Relaxed structures: CsIrS2

Films of CsIrS2 with (11-20) faces were cut to different thicknesses. Each has the bulk's composition, and bare surfaces. Indices refer to the conventional cell of the ordered crystal (P63/mmc). The in-plane lattice was held at the bulk's, and all atoms relaxed.

The (11-20) surface of CsIrS2 (P63/mmc), 3.8 Å film, relaxed in r2SCAN:
16
Lattice="14.5992 0 0 0 6.5143 0 0 0 14.8767" pbc="T T F"
Cs 10.949 0.936 5.734
Cs 3.65 5.578 5.734
S 1.367 1.62 6.653
S 5.933 1.62 6.653
S 8.666 4.894 6.653
S 13.233 4.894 6.653
Ir 0 3.257 7.418
Ir 7.3 3.257 7.418
Ir 0 0 7.459
Ir 7.3 0 7.459
S 8.666 1.637 8.224
S 13.233 1.637 8.224
S 1.367 4.877 8.224
S 5.933 4.877 8.224
Cs 3.65 2.321 9.142
Cs 10.949 4.193 9.142

The (11-20) surface of CsIrS2 (P63/mmc), 3.8 Å film, relaxed in PBEsol:
16
Lattice="14.141 0 0 0 6.4952 0 0 0 14.8767" pbc="T T F"
Cs 10.606 0.872 5.752
Cs 3.535 5.623 5.752
S 1.354 1.611 6.66
S 5.716 1.611 6.66
S 8.425 4.884 6.66
S 12.787 4.884 6.66
Ir 0 3.248 7.41
Ir 7.071 3.248 7.41
Ir 0 0 7.466
Ir 7.071 0 7.466
S 8.425 1.637 8.216
S 12.787 1.637 8.216
S 1.354 4.859 8.216
S 5.716 4.859 8.216
Cs 3.535 2.375 9.125
Cs 10.606 4.12 9.125

The (11-20) surface of CsIrS2 (P63/mmc), 5.6 Å film, relaxed in r2SCAN:
24
Lattice="14.5992 0 0 0 6.5143 0 0 0 16.7535" pbc="T T F"
Cs 10.949 1.074 5.721
Cs 3.65 5.44 5.721
S 1.008 1.229 6.535
S 6.292 1.229 6.535
S 8.307 5.286 6.535
S 13.591 5.286 6.535
Ir 0 3.257 6.865
Ir 7.3 3.257 6.865
Ir 0 0 8.377
Ir 7.3 0 8.377
S 8.497 2.015 8.377
S 13.402 2.015 8.377
Cs 3.65 2.11 8.377
Cs 10.949 4.404 8.377
S 1.197 4.499 8.377
S 6.102 4.499 8.377
Ir 0 3.257 9.889
Ir 7.3 3.257 9.889
S 1.008 1.229 10.218
S 6.292 1.229 10.218
S 8.307 5.286 10.218
S 13.591 5.286 10.218
Cs 10.949 1.074 11.033
Cs 3.65 5.44 11.033

The (11-20) surface of CsIrS2 (P63/mmc), 5.6 Å film, relaxed in PBEsol:
24
Lattice="14.141 0 0 0 6.4952 0 0 0 16.7535" pbc="T T F"
Cs 10.606 1.06 5.744
Cs 3.535 5.435 5.744
S 0.961 1.217 6.546
S 6.11 1.217 6.546
S 8.031 5.278 6.546
S 13.18 5.278 6.546
Ir 0 3.248 6.902
Ir 7.071 3.248 6.902
Ir 0 0 8.377
Ir 7.071 0 8.377
S 8.29 1.997 8.377
S 12.922 1.997 8.377
Cs 3.535 2.076 8.377
Cs 10.606 4.419 8.377
S 1.219 4.498 8.377
S 5.851 4.498 8.377
Ir 0 3.248 9.851
Ir 7.071 3.248 9.851
S 0.961 1.217 10.208
S 6.11 1.217 10.208
S 8.031 5.278 10.208
S 13.18 5.278 10.208
Cs 10.606 1.06 11.01
Cs 3.535 5.435 11.01

The (11-20) surface of CsIrS2 (P63/mmc), 7.5 Å film, relaxed in r2SCAN:
32
Lattice="14.5992 0 0 0 6.5143 0 0 0 18.6302" pbc="T T F"
Cs 10.949 1.035 5.719
Cs 3.65 5.479 5.719
S 1.019 1.21 6.517
S 6.281 1.21 6.517
S 8.318 5.304 6.517
S 13.58 5.304 6.517
Ir 0 3.257 6.813
Ir 7.3 3.257 6.813
Cs 3.65 2.178 8.282
Cs 10.949 4.336 8.282
Ir 0 0 8.384
Ir 7.3 0 8.384
S 8.397 2.091 8.399
S 13.502 2.091 8.399
S 1.097 4.423 8.399
S 6.202 4.423 8.399
S 1.097 1.166 10.231
S 6.202 1.166 10.231
Ir 0 3.257 10.246
Ir 7.3 3.257 10.246
S 8.397 5.348 10.231
S 13.502 5.348 10.231
Cs 10.949 1.079 10.348
Cs 3.65 5.435 10.348
Ir 0 0 11.817
Ir 7.3 0 11.817
S 8.318 2.047 12.113
S 13.58 2.047 12.113
S 1.019 4.468 12.113
S 6.281 4.468 12.113
Cs 3.65 2.222 12.911
Cs 10.949 4.292 12.911

The (11-20) surface of CsIrS2 (P63/mmc), 7.5 Å film, relaxed in PBEsol:
32
Lattice="14.141 0 0 0 6.4952 0 0 0 18.6302" pbc="T T F"
Cs 10.606 1.04 5.787
Cs 3.535 5.455 5.787
S 0.954 1.198 6.503
S 6.117 1.198 6.503
S 8.024 5.297 6.503
S 13.187 5.297 6.503
Ir 0 3.248 6.817
Ir 7.071 3.248 6.817
Cs 3.535 2.15 8.268
Cs 10.606 4.345 8.268
Ir 0 0 8.386
Ir 7.071 0 8.386
S 8.142 2.087 8.411
S 13.069 2.087 8.411
S 1.072 4.408 8.411
S 5.999 4.408 8.411
S 1.072 1.161 10.219
S 5.999 1.161 10.219
Ir 0 3.248 10.244
Ir 7.071 3.248 10.244
S 8.142 5.335 10.219
S 13.069 5.335 10.219
Cs 10.606 1.097 10.362
Cs 3.535 5.398 10.362
Ir 0 0 11.813
Ir 7.071 0 11.813
S 8.024 2.049 12.127
S 13.187 2.049 12.127
S 0.954 4.446 12.127
S 6.117 4.446 12.127
Cs 3.535 2.208 12.843
Cs 10.606 4.288 12.843

The (11-20) surface of CsIrS2 (P63/mmc), 9.4 Å film, relaxed in r2SCAN:
40
Lattice="14.5992 0 0 0 6.5143 0 0 0 20.507" pbc="T T F"
Cs 10.949 1.006 5.674
Cs 3.65 5.509 5.674
S 1.009 1.206 6.501
S 6.29 1.206 6.501
S 8.309 5.308 6.501
S 13.59 5.308 6.501
Ir 0 3.257 6.813
Ir 7.3 3.257 6.813
Cs 3.65 2.189 8.207
Cs 10.949 4.325 8.207
Ir 0 0 8.403
Ir 7.3 0 8.403
S 8.371 2.095 8.413
S 13.528 2.095 8.413
S 1.071 4.419 8.413
S 6.229 4.419 8.413
S 1.115 1.102 10.253
S 6.184 1.102 10.253
Cs 10.949 1.06 10.253
Ir 0 3.257 10.253
Ir 7.3 3.257 10.253
S 8.415 5.412 10.253
S 13.484 5.412 10.253
Cs 3.65 5.454 10.253
Ir 0 0 12.104
Ir 7.3 0 12.104
S 8.371 2.095 12.094
S 13.528 2.095 12.094
S 1.071 4.419 12.094
S 6.229 4.419 12.094
Cs 3.65 2.189 12.3
Cs 10.949 4.325 12.3
Ir 0 3.257 13.694
Ir 7.3 3.257 13.694
S 1.009 1.206 14.006
S 6.29 1.206 14.006
S 8.309 5.308 14.006
S 13.59 5.308 14.006
Cs 10.949 1.006 14.833
Cs 3.65 5.509 14.833

The (11-20) surface of CsIrS2 (P63/mmc), 9.4 Å film, relaxed in PBEsol:
40
Lattice="14.141 0 0 0 6.4952 0 0 0 20.507" pbc="T T F"
Cs 10.606 1.01 5.75
Cs 3.535 5.485 5.75
S 0.939 1.191 6.492
S 6.132 1.191 6.492
S 8.009 5.304 6.492
S 13.202 5.304 6.492
Ir 0 3.248 6.816
Ir 7.071 3.248 6.816
Cs 3.535 2.162 8.208
Cs 10.606 4.333 8.208
Ir 0 0 8.407
Ir 7.071 0 8.407
S 8.116 2.091 8.422
S 13.096 2.091 8.422
S 1.045 4.405 8.422
S 6.025 4.405 8.422
S 1.08 1.099 10.253
S 5.991 1.099 10.253
Cs 10.606 1.062 10.253
Ir 0 3.248 10.253
Ir 7.071 3.248 10.253
Cs 3.535 5.434 10.253
S 8.15 5.396 10.253
S 13.061 5.396 10.253
Ir 0 0 12.1
Ir 7.071 0 12.1
S 8.116 2.091 12.085
S 13.096 2.091 12.085
S 1.045 4.405 12.085
S 6.025 4.405 12.085
Cs 3.535 2.162 12.299
Cs 10.606 4.333 12.299
Ir 0 3.248 13.691
Ir 7.071 3.248 13.691
S 0.939 1.191 14.015
S 6.132 1.191 14.015
S 8.009 5.304 14.015
S 13.202 5.304 14.015
Cs 10.606 1.01 14.757
Cs 3.535 5.485 14.757

The (11-20) surface of CsIrS2 (P63/mmc), 9.4 Å film, relaxed in r2SCAN+D3(BJ):
40
Lattice="14.4852 0 0 0 6.4866 0 0 0 20.507" pbc="T T F"
Cs 10.864 1.043 5.714
Cs 3.621 5.444 5.714
S 1.009 1.195 6.501
S 6.234 1.195 6.501
S 8.251 5.291 6.501
S 13.477 5.291 6.501
Ir 0 3.243 6.81
Ir 7.243 3.243 6.81
Cs 3.621 2.165 8.223
Cs 10.864 4.321 8.223
Ir 0 0 8.405
Ir 7.243 0 8.405
S 8.313 2.089 8.413
S 13.414 2.089 8.413
S 1.071 4.398 8.413
S 6.172 4.398 8.413
S 1.113 1.095 10.253
S 6.13 1.095 10.253
Cs 10.864 1.066 10.253
Ir 0 3.243 10.253
Ir 7.243 3.243 10.253
Cs 3.621 5.421 10.253
S 8.355 5.392 10.253
S 13.372 5.392 10.253
Ir 0 0 12.102
Ir 7.243 0 12.102
S 8.313 2.089 12.094
S 13.414 2.089 12.094
S 1.071 4.398 12.094
S 6.172 4.398 12.094
Cs 3.621 2.165 12.284
Cs 10.864 4.321 12.284
Ir 0 3.243 13.697
Ir 7.243 3.243 13.697
S 1.009 1.195 14.006
S 6.234 1.195 14.006
S 8.251 5.291 14.006
S 13.477 5.291 14.006
Cs 10.864 1.043 14.793
Cs 3.621 5.444 14.793
